Relaxed structures: I41/amd Sn(101) on P63/mmc Lu(10-10)

5 cells of Sn(101) on 5 of Lu(10-10), with [10-1] along [1-21-3]; the film is strained by +1.2% and −2.7% in the plane and +1.3% along its normal. The learned potential PET-MAD placed the film on the substrate, for up to three pairs of terminations. DFT then relaxed up to 6 Å on each side of the interface, with the rest of the substrate held and the rest of the film rigid, and the same atoms of each slab alone.

The interface (Lu40Sn50), relaxed in r2SCAN+rVV10:
90
Lattice="3.4998 5.4603 0 -13.9993 5.4603 0 0 0 38.4" pbc="T T F"
Lu -8.754 4.093 7.599
Lu -5.254 4.093 7.599
Lu -1.754 4.093 7.599
Lu 1.745 4.093 7.599
Lu -8.754 9.553 7.599
Lu 0 1.362 8.599
Lu -10.5 6.822 8.599
Lu -7 6.822 8.599
Lu -3.5 6.822 8.599
Lu 0 6.822 8.599
Lu -7 4.092 10.466
Lu -3.5 4.092 10.466
Lu -0.001 4.092 10.466
Lu -10.5 9.553 10.466
Lu -7 9.553 10.466
Lu -1.753 1.361 11.473
Lu -12.252 6.821 11.473
Lu -8.752 6.821 11.473
Lu -5.252 6.821 11.473
Lu -1.753 6.821 11.473
Lu -8.763 4.091 13.499
Lu -1.739 4.106 13.498
Lu 1.749 4.096 13.513
Lu -8.755 9.541 13.511
Lu -5.251 4.092 13.554
Lu 0.017 1.312 14.495
Lu -3.493 1.419 14.474
Lu -7.001 6.78 14.488
Lu -3.513 6.828 14.507
Lu -10.515 6.862 14.498
Lu 0.019 4.138 16.366
Lu -7.028 9.525 16.359
Lu -7.056 4.064 16.491
Lu -3.433 4.158 16.511
Lu -10.515 9.531 16.605
Lu -1.728 1.411 17.352
Lu -8.756 6.774 17.385
Lu -1.685 6.95 17.384
Lu -5.312 6.747 17.453
Lu -12.272 6.818 17.458
Sn -9.058 3.862 19.121
Sn -8.462 9.628 19.138
Sn 1.448 3.976 19.167
Sn -5.234 4.139 19.208
Sn -1.416 4.555 19.154
Sn -0.211 0.704 19.878
Sn -3.107 2.253 19.88
Sn -10.391 7.364 19.864
Sn -7.264 6.196 19.977
Sn -3.443 7.114 19.958
Sn 0.85 2.705 22.071
Sn -8.619 4.439 22.095
Sn -9.06 9.171 22.061
Sn -1.787 4.095 22.266
Sn -4.395 5.511 22.416
Sn -0.195 6.613 22.507
Sn -6.042 3.033 22.594
Sn -10.708 6.502 22.732
Sn -6.694 7.416 22.676
Sn 2.573 5.445 22.761
Sn -2.791 2.585 24.993
Sn 1.409 3.677 24.993
Sn -11.891 4.769 24.993
Sn -7.691 5.861 24.993
Sn -3.491 6.954 24.993
Sn -0.185 1.178 25.575
Sn -5.085 4.454 25.575
Sn -0.885 5.546 25.575
Sn -9.985 7.73 25.575
Sn -5.785 8.822 25.575
Sn -6.154 2.808 27.981
Sn -1.955 3.9 27.981
Sn 2.245 4.992 27.981
Sn -11.054 6.084 27.981
Sn -6.854 7.176 27.981
Sn 0.619 2.449 28.299
Sn -8.481 4.633 28.299
Sn -4.281 5.725 28.299
Sn -0.081 6.817 28.299
Sn -9.181 9.001 28.299
Sn -0.398 0.854 30.692
Sn -5.297 4.13 30.692
Sn -1.098 5.222 30.692
Sn -10.197 7.406 30.692
Sn -5.997 8.498 30.692
Sn -2.731 2.672 30.974
Sn 1.469 3.765 30.974
Sn -11.831 4.857 30.974
Sn -7.631 5.949 30.974
Sn -3.431 7.041 30.974

The strained slab of I41/amd Sn(101) alone (Sn50), relaxed in r2SCAN+rVV10:
50
Lattice="3.4998 5.4603 0 -13.9993 5.4603 0 0 0 25.6" pbc="T T F"
Sn -0.276 1.002 7.239
Sn -5.176 4.277 7.24
Sn -0.976 5.37 7.241
Sn -10.076 7.553 7.242
Sn -5.876 8.647 7.239
Sn -2.576 2.877 7.383
Sn 1.624 3.969 7.381
Sn -11.676 5.061 7.383
Sn -7.475 6.153 7.382
Sn -3.276 7.245 7.383
Sn 0.652 2.438 9.795
Sn -8.448 4.623 9.796
Sn -4.248 5.714 9.796
Sn -0.048 6.807 9.796
Sn -9.147 8.991 9.797
Sn -5.878 3.178 10.194
Sn -1.677 4.27 10.194
Sn 2.522 5.362 10.193
Sn -10.777 6.455 10.195
Sn -6.577 7.546 10.193
Sn -2.76 2.625 12.505
Sn 1.44 3.717 12.505
Sn -11.859 4.809 12.505
Sn -7.659 5.901 12.505
Sn -3.46 6.993 12.505
Sn -0.154 1.218 13.087
Sn -5.054 4.494 13.087
Sn -0.854 5.586 13.087
Sn -9.954 7.77 13.087
Sn -5.754 8.862 13.087
Sn -6.123 2.848 15.493
Sn -1.923 3.94 15.493
Sn 2.276 5.032 15.493
Sn -11.023 6.124 15.493
Sn -6.823 7.216 15.493
Sn -3.549 1.396 15.811
Sn 0.65 2.488 15.811
Sn -8.449 4.672 15.811
Sn -4.249 5.765 15.811
Sn -9.149 9.041 15.811
Sn -0.366 0.894 18.204
Sn -5.266 4.17 18.204
Sn -1.066 5.262 18.204
Sn -10.166 7.446 18.204
Sn -5.966 8.538 18.204
Sn -2.7 2.712 18.485
Sn 1.5 3.804 18.485
Sn -11.799 4.896 18.485
Sn -7.599 5.989 18.485
Sn -3.399 7.081 18.485
